Relaxed structures from a DFT study of a free-standing (001) film of 6 cation layers cut from polar orthorhombic (Pca21) HfO2; polar axis c, at -3% biaxial strain, bare, faces named by its polarization as cut

They can include metastable forms, forms that only their symmetry keeps from distorting, and reference structures, such as a clean host or a free molecule. Many lattices were held, and may come from another functional. Learned potentials proposed many of the starting structures, and made any amorphous part.

A bulk crystal (HfO2), relaxed in r2SCAN+rVV10 with the lattice of the film's plane held:
{"group": "Pca2_1", "cell": {"a": 5.068, "b": 4.864, "c": 5.146}, "sites": [["Hf", "4a", 0.0343, 0.7294, 0.2564], ["O", "4a", 0.1256, 0.9208, 0.8875], ["O", "4a", 0.2422, 0.4517, 0.507]]}

A film (12 Hf and 24 O atoms), relaxed in r2SCAN+rVV10:
36
Lattice="4.8643 0 0 0 5.068 0 0 0 28.9" pbc="T T F"
O 0.002 1.292 6.982
O 2.431 3.79 6.982
Hf 1.217 0.007 7.922
Hf 3.649 2.541 7.998
O 2.431 1.218 8.953
O 4.863 3.868 8.953
O 4.828 1.344 9.556
O 2.465 3.743 9.555
Hf 3.653 0.003 10.603
Hf 1.221 2.537 10.566
O 2.484 1.427 11.698
O 4.824 3.648 11.698
O 0 1.082 12.032
O 2.445 3.992 12.033
Hf 3.654 2.536 13.11
Hf 1.221 0.002 13.223
O 0.005 3.988 14.45
O 2.438 1.081 14.45
O 0.005 1.519 14.451
O 2.437 3.551 14.45
Hf 3.653 0 15.677
Hf 1.222 2.533 15.791
O 0.013 1.077 16.868
O 2.434 3.987 16.869
O 2.393 1.422 17.201
O 0.054 3.643 17.202
Hf 3.655 2.533 18.334
Hf 1.223 5.066 18.298
O 0.044 1.337 19.344
O 2.405 3.731 19.345
O 2.44 1.206 19.948
O 0.008 3.86 19.948
Hf 1.223 2.532 20.901
Hf 3.655 5.066 20.979
O 0.006 1.284 21.918
O 2.441 3.78 21.918

A film (12 Hf and 24 O atoms), relaxed in r2SCAN+rVV10:
36
Lattice="4.8643 0 0 0 5.068 0 0 0 29.1" pbc="T T F"
O 2.515 1.278 7.001
O 0.084 3.811 7.001
Hf 1.3 0.011 7.964
Hf 3.732 2.545 7.965
O 0.083 1.277 8.922
O 2.516 3.814 8.923
O 2.516 1.279 9.624
O 0.084 3.811 9.624
Hf 3.731 0.01 10.613
Hf 1.299 2.544 10.616
O 0.084 1.275 11.626
O 2.516 3.811 11.626
O 2.516 1.276 12.221
O 0.085 3.808 12.221
Hf 1.301 0.007 13.24
Hf 3.733 2.541 13.241
O 0.086 1.274 14.265
O 2.518 3.809 14.265
O 2.518 1.275 14.834
O 0.086 3.808 14.834
Hf 3.734 0.008 15.859
Hf 1.302 2.542 15.86
O 0.086 1.274 16.879
O 2.519 3.808 16.879
O 2.518 1.274 17.473
O 0.087 3.807 17.474
Hf 1.303 0.007 18.485
Hf 3.735 2.541 18.486
O 0.083 1.269 19.475
O 2.519 3.808 19.476
O 2.516 1.273 20.178
O 0.086 3.804 20.178
Hf 3.734 0.006 21.133
Hf 1.302 2.54 21.137
O 0.085 1.272 22.099
O 2.518 3.807 22.099

A film (12 Hf and 24 O atoms), relaxed in r2SCAN+rVV10:
36
Lattice="4.8643 0 0 0 5.068 0 0 0 29.4" pbc="T T F"
O 2.386 3.782 7.006
O 4.772 1.036 7.256
Hf 3.524 2.475 7.953
Hf 1.208 4.923 8.188
O 0.172 3.323 8.848
O 2.497 1.203 9.132
O 2.519 3.714 9.591
O 0.248 0.658 10.059
Hf 1.222 2.455 10.563
Hf 3.494 4.926 10.921
O 4.384 3.05 11.434
O 2.223 1.242 11.935
O 2.042 3.766 12.157
O 4.343 0.289 12.767
Hf 3.514 2.432 13.203
Hf 1.307 0.043 13.555
O 0.489 2.24 13.985
O 2.801 3.774 14.647
O 2.608 1.235 14.77
O 0.46 4.548 15.34
Hf 1.347 2.612 15.827
Hf 3.581 0.02 16.195
O 4.523 1.912 16.66
O 2.244 3.838 17.234
O 2.276 1.288 17.482
O 4.56 4.378 17.934
Hf 3.603 2.586 18.479
Hf 1.327 0.03 18.845
O 0.31 1.769 19.394
O 2.617 3.81 19.792
O 2.589 1.261 20.288
O 0.275 4.207 20.56
Hf 1.309 2.614 21.228
Hf 3.638 0.001 21.455
O 0.016 1.431 22.174
O 2.498 3.759 22.394
